Relaxed point defects in Cs2AuF (Pnma)

Each is one defect in a periodic cell, named by the atoms that it adds and removes. Nearby atoms may have rearranged, and its site needn't be the most stable one. Unless it was free, the lattice is the bulk crystal's, which may come from another functional.

One interstitial H atom (Au12Cs24F12H, charge +1), relaxed in r2SCAN+rVV10:
49
Lattice="-8.1357 5.5091 0 0 0 12.2126 8.1357 11.0182 0" pbc="T T T"
Cs -5.184 4.062 0.641
Cs 2.847 4.094 0.565
Cs 3 9.684 0.64
F -4.638 6.81 1.443
F 3.318 6.857 1.43
F 3.534 12.415 1.411
Au 6.564 9.489 1.709
Au -1.718 9.784 1.75
Au -0.734 4.096 2.01
Cs 0.652 7.313 2.29
Cs -7.361 6.446 2.375
Cs 0.768 12.364 2.358
Au 1.287 4.164 3.669
Cs 4.739 6.853 3.792
Cs 4.805 12.289 3.838
Cs -3.488 7.132 3.904
Au -5.383 4.136 4.506
Au 2.582 9.62 4.469
H 2.565 4.2 4.626
F -0.661 1.403 4.716
F -0.785 6.854 4.658
F -0.637 12.419 4.723
Cs 6.958 9.607 5.52
Cs -1.09 9.7 5.478
Cs -1.539 4.14 5.653
Cs 1.154 6.885 6.715
Cs -6.91 6.873 6.782
Cs 1.38 12.417 6.754
F 0.713 4.133 7.376
F 0.79 9.658 7.499
F 0.806 15.142 7.515
Au -2.551 12.33 7.718
Au -2.617 6.964 7.769
Au 5.587 12.379 7.829
Cs 3.451 9.586 8.44
Cs -4.778 9.677 8.507
Cs -4.696 4.155 8.665
Cs -0.566 4.129 9.821
Cs -0.616 9.73 9.858
Cs -0.612 15.02 9.87
Au -6.656 6.825 10.641
Au 1.482 6.921 10.599
Au 1.684 12.382 10.567
F -3.306 9.62 10.795
F 4.868 9.619 10.804
F -3.089 4.124 11.051
Cs -2.703 6.942 11.615
Cs 5.502 12.319 11.578
Cs -2.898 12.372 11.567

One interstitial H atom (Au12Cs24F12H, charge -1), loosely relaxed in r2SCAN+rVV10:
49
Lattice="-8.1357 5.5091 0 0 0 12.2126 8.1357 11.0182 0" pbc="T T T"
Cs 2.914 4.146 0.644
Cs -5.313 4.119 0.651
Cs 2.769 9.632 0.654
F -4.765 6.875 1.345
F 3.364 6.896 1.353
F 3.328 12.391 1.363
Au -1.565 4.112 1.649
Au -1.57 9.608 1.63
Au 6.705 9.685 1.571
Cs 0.692 1.419 2.323
Cs 0.67 6.846 2.329
Cs 0.638 12.382 2.315
H 1.073 9.613 3.357
Cs -3.383 6.888 3.724
Cs 4.737 12.349 3.741
Cs 4.726 6.915 3.759
Au 2.55 4.11 4.443
Au -5.547 4.142 4.464
Au 2.623 9.635 4.463
F -0.693 1.38 4.697
F -0.739 6.804 4.703
F -0.729 12.432 4.697
Cs -1.218 9.642 5.347
Cs 6.878 9.647 5.45
Cs -1.28 4.099 5.455
Cs 1.222 6.92 6.685
Cs 1.22 12.356 6.696
Cs -6.916 6.872 6.753
F 0.687 4.137 7.471
F 0.652 9.627 7.472
F 0.716 15.142 7.498
Au -2.578 6.871 7.728
Au -2.459 12.371 7.812
Au 5.677 12.404 7.848
Cs -4.748 4.086 8.414
Cs 3.372 9.625 8.39
Cs -4.744 9.673 8.361
Cs -0.703 15.158 9.849
Cs -0.686 4.111 9.861
Cs -0.68 9.655 9.861
Au -6.599 6.885 10.537
Au 1.516 6.863 10.5
Au 1.512 12.428 10.525
F -3.377 9.646 10.735
F -3.385 4.138 10.804
F 4.742 9.637 10.809
Cs -2.837 6.89 11.516
Cs -2.834 12.416 11.547
Cs 5.261 12.373 11.556

One interstitial H atom (Au12Cs24F12H, atomic moments summing to 0.3 μB), loosely relaxed in r2SCAN+rVV10:
49
Lattice="-8.1357 5.5091 0 0 0 12.2126 8.1357 11.0182 0" pbc="T T T"
Cs 2.773 4.115 0.55
Cs 2.942 9.662 0.623
Cs -5.084 4.091 0.68
F -4.725 6.874 1.407
F 3.31 6.877 1.39
F 3.474 12.386 1.376
Au 6.505 9.486 1.718
Au -1.665 9.769 1.693
Au -0.473 4.076 2.284
Cs 0.629 7.23 2.335
Cs 0.751 12.398 2.343
Cs -7.41 6.468 2.385
Cs 4.682 6.777 3.781
Cs 4.812 12.351 3.768
Au 1.728 4.138 3.912
Cs -3.527 7.142 3.869
Au -5.413 4.123 4.543
Au 2.595 9.636 4.469
F -0.717 1.267 4.742
F -0.832 6.934 4.711
F -0.659 12.405 4.707
H 3.02 4.237 4.93
Cs 6.847 9.568 5.525
Cs -1.163 9.694 5.502
Cs -1.475 4.16 5.574
Cs 1.194 6.838 6.653
Cs -6.948 6.916 6.726
Cs 1.332 12.411 6.748
F 0.65 4.134 7.451
F 0.779 9.639 7.49
F 0.721 15.151 7.487
Au -2.545 6.956 7.819
Au -2.491 12.342 7.802
Au 5.521 12.382 7.772
Cs -4.787 9.646 8.436
Cs 3.438 9.568 8.425
Cs -4.742 4.191 8.502
Cs -0.603 4.153 9.899
Cs -0.628 9.689 9.86
Cs -0.623 15.045 9.887
Au 1.555 6.944 10.49
Au -6.625 6.822 10.566
Au 1.648 12.382 10.56
F -3.246 4.144 10.837
F -3.324 9.618 10.763
F 4.842 9.639 10.8
Cs -2.764 6.924 11.614
Cs -2.898 12.357 11.551
Cs 5.44 12.377 11.554
